Relaxed point defects in Cu2ZnSiS4 (Pmn21)

Each is one defect in a periodic cell, named by the atoms that it adds and removes. Nearby atoms may have rearranged, and its site needn't be the most stable one. Unless it was free, the lattice is the bulk crystal's, which may come from another functional.

Ni in place of one Cu atom (Cu15NiS32Si8Zn8, charge +1, atomic moments summing to 1.8 μB), relaxed in HSE06:
64
Lattice="7.3109 6.4094 -6.117 7.3109 -6.4094 -6.117 -7.3109 6.4094 -6.117" pbc="T T T"
S 7.308 4.372 -16.288
S 5.374 7.481 -16.069
Cu 5.463 5.305 -15.29
S 3.608 2.024 -13.212
S 10.979 2.047 -13.22
S 3.648 8.467 -13.229
S 7.293 2.299 -13.006
S 1.739 5.328 -12.994
S 5.58 5.329 -13.009
Zn 3.673 4.184 -12.265
Si 7.31 4.298 -12.301
Ni 1.8 1.063 -12.201
Cu 5.476 1.128 -12.229
Cu 9.121 1.118 -12.241
Cu 12.838 1.122 -12.247
Cu 1.815 7.514 -12.227
Cu 5.484 7.511 -12.235
S 7.312 -2.044 -10.152
S 0.014 4.372 -10.151
S 7.298 4.357 -10.174
S 3.651 -2.297 -9.955
S 9.239 1.069 -9.954
S 10.961 -2.315 -9.925
S 1.915 1.113 -9.882
S 5.376 1.072 -9.94
S 3.661 4.116 -9.929
S -1.932 7.479 -9.934
S 1.929 7.488 -9.942
S 5.371 7.487 -9.949
Cu 1.842 -1.103 -9.178
Cu 5.463 -1.11 -9.172
Cu 9.156 -1.102 -9.164
Si 3.688 2.134 -9.207
Si 10.957 2.107 -9.241
Zn 7.319 2.238 -9.242
Zn -0.071 2.273 -9.187
Cu -1.844 5.3 -9.168
Cu 1.854 5.314 -9.154
Cu 5.471 5.314 -9.168
Si 3.651 8.526 -9.234
Zn 0.004 8.657 -9.234
S 3.677 2.044 -7.088
S 7.354 -4.127 -6.893
S 1.724 -1.076 -6.895
S 5.605 -1.101 -6.89
S -0.008 2.306 -6.867
S 7.326 2.316 -6.895
S -5.596 5.33 -6.946
S -1.718 5.346 -6.885
S 1.724 5.334 -6.874
S 5.573 5.341 -6.884
Zn 3.649 -2.245 -6.172
Si 7.331 -2.095 -6.153
Zn -3.621 4.163 -6.175
Zn 3.641 4.169 -6.156
Si 0.001 4.306 -6.164
Si 7.279 4.298 -6.175
Cu 1.813 1.106 -6.131
Cu 5.526 1.088 -6.109
S 3.664 -2.307 -3.834
S 1.923 1.062 -3.846
Zn -0.007 2.232 -3.162
Cu 1.848 -1.12 -3.105
Si 3.641 2.092 -3.148

Ni in place of one Cu atom (Cu15NiS32Si8Zn8, atomic moments summing to 1 μB), relaxed in HSE06:
64
Lattice="7.3109 6.4094 -6.117 7.3109 -6.4094 -6.117 -7.3109 6.4094 -6.117" pbc="T T T"
S 7.309 4.36 -16.281
S 5.375 7.485 -16.068
Cu 5.462 5.305 -15.291
S 10.978 2.041 -13.222
S 3.624 2.059 -13.231
S 3.658 8.458 -13.227
S 7.301 2.302 -13.002
S 1.729 5.344 -12.997
S 5.586 5.338 -13.006
Zn 3.658 4.17 -12.285
Si 7.306 4.299 -12.294
Ni 1.843 1.093 -12.213
Cu 5.466 1.127 -12.237
Cu 9.123 1.113 -12.233
Cu 12.847 1.122 -12.247
Cu 1.813 7.523 -12.226
Cu 5.499 7.515 -12.224
S 7.311 -2.05 -10.159
S 0.004 4.37 -10.161
S 7.304 4.358 -10.166
S 10.963 -2.306 -9.951
S 3.654 -2.302 -9.949
S 1.905 1.072 -9.925
S 5.365 1.079 -9.947
S 9.237 1.076 -9.946
S 3.655 4.105 -9.941
S -1.93 7.484 -9.946
S 1.934 7.487 -9.942
S 5.384 7.49 -9.939
Cu 1.843 -1.11 -9.164
Cu 5.465 -1.103 -9.175
Cu 9.156 -1.103 -9.167
Si 3.637 2.109 -9.235
Si 10.963 2.109 -9.237
Zn -0.02 2.25 -9.224
Zn 7.3 2.239 -9.23
Cu -1.845 5.306 -9.167
Cu 1.849 5.308 -9.164
Cu 5.465 5.307 -9.166
Si 3.658 8.523 -9.233
Zn -0.001 8.651 -9.23
S 3.658 2.048 -7.107
S 7.369 -4.112 -6.872
S 1.725 -1.083 -6.882
S 5.589 -1.093 -6.89
S -0.003 2.312 -6.882
S 7.307 2.303 -6.886
S -5.596 5.332 -6.902
S -1.732 5.34 -6.882
S 1.723 5.335 -6.881
S 5.588 5.336 -6.881
Zn 3.653 -2.25 -6.166
Si 7.322 -2.108 -6.171
Zn -3.663 4.168 -6.178
Zn 3.655 4.169 -6.175
Si -0.005 4.307 -6.172
Si 7.311 4.298 -6.175
Cu 1.81 1.105 -6.122
Cu 5.499 1.089 -6.117
S 3.657 -2.304 -3.826
S 1.933 1.072 -3.839
Cu 1.841 -1.112 -3.064
Si 3.654 2.109 -3.126
Zn 0.013 2.239 -3.106

Ni in place of one Cu atom (Cu15NiS32Si8Zn8, charge -1), relaxed in HSE06:
64
Lattice="7.3109 6.4094 -6.117 7.3109 -6.4094 -6.117 -7.3109 6.4094 -6.117" pbc="T T T"
S 7.317 4.379 -16.27
S 5.384 7.505 -16.056
Cu 5.466 5.32 -15.279
S 3.576 2.003 -13.187
S 10.977 2.062 -13.217
S 3.656 8.493 -13.211
S 7.303 2.321 -12.995
S 1.721 5.343 -13
S 5.565 5.328 -12.988
Zn 3.613 4.109 -12.285
Si 7.303 4.317 -12.282
Ni 1.807 1.117 -12.189
Cu 5.467 1.122 -12.235
Cu 9.123 1.119 -12.23
Cu 12.854 1.135 -12.227
Cu 1.812 7.523 -12.227
Cu 5.498 7.519 -12.228
S 7.309 -2.046 -10.156
S -0.005 4.36 -10.159
S 7.321 4.377 -10.152
S 1.943 1.08 -10.029
S 3.648 -2.294 -9.939
S 10.971 -2.306 -9.932
S 5.389 1.093 -9.942
S 9.244 1.093 -9.941
S 3.66 4.11 -9.938
S -1.934 7.503 -9.941
S 1.93 7.498 -9.938
S 5.388 7.505 -9.939
Zn 0.064 2.226 -9.255
Cu 1.851 -1.056 -9.168
Cu 5.462 -1.089 -9.167
Cu 9.162 -1.095 -9.168
Si 3.629 2.1 -9.249
Si 10.973 2.123 -9.223
Zn 7.305 2.259 -9.211
Cu -1.843 5.318 -9.169
Cu 1.844 5.307 -9.17
Cu 5.464 5.317 -9.163
Si 3.659 8.531 -9.23
Zn -0.008 8.672 -9.23
S 3.662 2.06 -7.109
S 1.72 -1.065 -6.882
S 5.595 -1.079 -6.88
S -0.002 2.317 -6.893
S 7.317 2.342 -6.871
S -1.73 5.343 -6.88
S 1.722 5.337 -6.88
S 5.585 5.35 -6.878
S 7.396 -4.136 -6.846
S -5.593 5.455 -6.843
Zn 3.658 -2.224 -6.165
Si 7.322 -2.145 -6.176
Zn -3.715 4.227 -6.177
Zn 3.668 4.172 -6.16
Si -0.009 4.306 -6.169
Si 7.345 4.356 -6.174
Cu 1.817 1.124 -6.111
Cu 5.508 1.11 -6.115
S 3.645 -2.291 -3.817
S 1.93 1.09 -3.832
Si 3.647 2.11 -3.067
Cu 1.843 -1.08 -3.004
Zn 0.014 2.255 -3.049

Ni in place of one Cu atom (Cu15NiS32Si8Zn8, charge +3, atomic moments summing to 1.8 μB), relaxed in HSE06:
64
Lattice="7.3109 6.4094 -6.117 7.3109 -6.4094 -6.117 -7.3109 6.4094 -6.117" pbc="T T T"
S 7.305 4.383 -16.271
S 5.376 7.478 -16.065
Cu 5.447 5.29 -15.311
S 3.621 2.014 -13.205
S 10.978 2.035 -13.211
S 3.651 8.462 -13.211
S 7.294 2.302 -12.991
S 1.746 5.334 -12.996
S 5.574 5.332 -13.011
Zn 3.675 4.172 -12.269
Si 7.304 4.299 -12.293
Cu 5.489 7.533 -12.256
Ni 1.797 1.091 -12.196
Cu 5.485 1.124 -12.223
Cu 9.117 1.114 -12.244
Cu 12.838 1.112 -12.249
Cu 1.815 7.539 -12.243
S 7.3 4.372 -10.158
S 7.312 -2.03 -10.139
S 0.014 4.381 -10.146
S 3.656 -2.302 -9.944
S 10.957 -2.319 -9.919
S 1.912 1.093 -9.86
S 5.378 1.073 -9.929
S 9.241 1.066 -9.949
S 3.657 4.103 -9.924
S -1.932 7.483 -9.938
S 1.921 7.491 -9.938
S 5.38 7.485 -9.949
Si 10.959 2.103 -9.25
Zn 7.323 2.242 -9.264
Cu 1.849 -1.138 -9.184
Cu 5.453 -1.123 -9.188
Cu 9.165 -1.117 -9.186
Si 3.682 2.119 -9.203
Zn -0.067 2.271 -9.21
Cu -1.851 5.295 -9.19
Cu 1.86 5.307 -9.173
Cu 5.459 5.305 -9.187
Si 3.653 8.51 -9.22
Zn -0.001 8.653 -9.21
S 3.677 2.039 -7.062
S 7.339 -4.119 -6.896
S 1.724 -1.082 -6.891
S 5.603 -1.095 -6.888
S -0.014 2.306 -6.864
S 7.335 2.311 -6.893
S -5.592 5.344 -6.933
S -1.722 5.347 -6.891
S 1.727 5.331 -6.878
S 5.576 5.332 -6.886
Zn 3.651 -2.254 -6.177
Si 7.333 -2.092 -6.157
Cu 1.799 1.122 -6.161
Zn -3.624 4.187 -6.17
Zn 3.645 4.187 -6.154
Si -0.003 4.331 -6.163
Si 7.29 4.317 -6.168
Cu 5.54 1.113 -6.131
S 1.919 1.062 -3.855
S 3.662 -2.309 -3.83
Zn -0.003 2.23 -3.151
Cu 1.854 -1.12 -3.114
Si 3.638 2.078 -3.133
